Relaxed surfaces of GaSe2 (P-1)

Miller indices refer to the conventional cell with roughly a = 3.9 Å, b = 6.0 Å, c = 7.9 Å, alpha = 102.9°, beta = 95.7°, gamma = 101.3°. A slab's termination, or an adsorbate's site, needn't be the most stable one. Unless it was free, the lattice is the bulk crystal's, which may come from another functional.

A (010) slab (4 Ga and 8 Se atoms), relaxed in RPBE:
12
Lattice="3.8513 0 0 0.9412 7.7728 0 0 0 21.999" pbc="T T F"
Se 3.355 4.713 5.712
Se 3.503 0.671 6.222
Ga 1.433 5.32 7.201
Ga 3.38 2.763 7.298
Se 1.315 7.413 8.276
Se 1.459 3.369 8.788
Se 2.17 6.466 13.211
Se 2.313 2.423 13.723
Ga 4.099 7.073 14.701
Ga 2.195 4.515 14.798
Se 3.035 1.392 15.777
Se 4.124 5.122 16.287

A (010) slab with H added as an adsorbate (8 Ga, 1 H and 16 Se atoms, net moment 1 μB), relaxed in RPBE with the first 12 atoms held:
25
Lattice="7.7026 0 0 0.9412 7.7728 0 0 0 21.999" pbc="T T F"
Se 3.355 4.713 4.462
Se 7.207 4.713 4.462
Se 3.503 0.671 4.972
Se 7.355 0.671 4.972
Ga 3.38 2.763 6.048
Ga 7.232 2.763 6.048
Ga 1.433 5.32 5.951
Ga 5.285 5.32 5.951
Se 1.315 7.413 7.026
Se 5.166 7.413 7.026
Se 1.459 3.369 7.538
Se 5.31 3.369 7.538
Se 2.309 5.892 11.644
Se 6.081 6.404 12.188
Se 2.101 2.332 12.586
Se 5.797 2.307 12.94
Ga 3.872 6.805 13.212
Ga 1.998 4.511 13.604
H 1.237 7.749 13.561
Ga 5.895 4.519 13.835
Ga 7.573 7.216 14.028
Se 2.434 1.04 14.506
Se 5.555 1.379 15.113
Se 3.885 5.124 15.157
Se 7.844 5.03 15.264

A (010) slab with H added as an adsorbate (8 Ga, 1 H and 16 Se atoms, net moment 1 μB), relaxed in RPBE with the first 12 atoms held:
25
Lattice="7.7026 0 0 0.9412 7.7728 0 0 0 21.999" pbc="T T F"
Se 3.355 4.713 4.462
Se 7.207 4.713 4.462
Se 3.503 0.671 4.972
Se 7.355 0.671 4.972
Ga 3.38 2.763 6.048
Ga 7.232 2.763 6.048
Ga 1.433 5.32 5.951
Ga 5.285 5.32 5.951
Se 1.315 7.413 7.026
Se 5.166 7.413 7.026
Se 1.459 3.369 7.538
Se 5.31 3.369 7.538
Se 2.326 6.398 12.02
Se 5.987 6.486 12.019
Se 2.373 2.328 12.331
Se 6.095 2.388 12.293
H 1.062 1.939 12.998
Ga 8.022 6.966 13.361
Ga 2.304 4.391 13.545
Ga 6.057 4.451 13.465
Ga 4.137 7.053 13.705
Se 7.021 1.397 14.291
Se 8.025 4.999 14.941
Se 3.056 1.092 15.126
Se 4.199 4.882 15.053

A (010) slab (8 Ga and 16 Se atoms), relaxed in RPBE with the first 12 atoms held:
24
Lattice="7.7026 0 0 0.9412 7.7728 0 0 0 21.999" pbc="T T F"
Se 3.355 4.713 4.462
Se 7.207 4.713 4.462
Se 3.503 0.671 4.972
Se 7.355 0.671 4.972
Ga 3.38 2.763 6.048
Ga 7.232 2.763 6.048
Ga 1.433 5.32 5.951
Ga 5.285 5.32 5.951
Se 1.315 7.413 7.026
Se 5.166 7.413 7.026
Se 1.459 3.369 7.538
Se 5.31 3.369 7.538
Se 2.787 3.276 12.132
Se 1.719 6.994 12.419
Se 5.455 7.199 12.698
Se 5.061 2.902 12.879
Ga 1.956 4.831 13.786
Ga 5.492 5.001 13.942
Ga 7.573 7.469 13.986
Ga 3.401 7.636 14.137
Se 7.061 1.791 15.063
Se 7.609 5.271 15.232
Se 3.636 5.481 15.508
Se 1.646 1.446 15.777
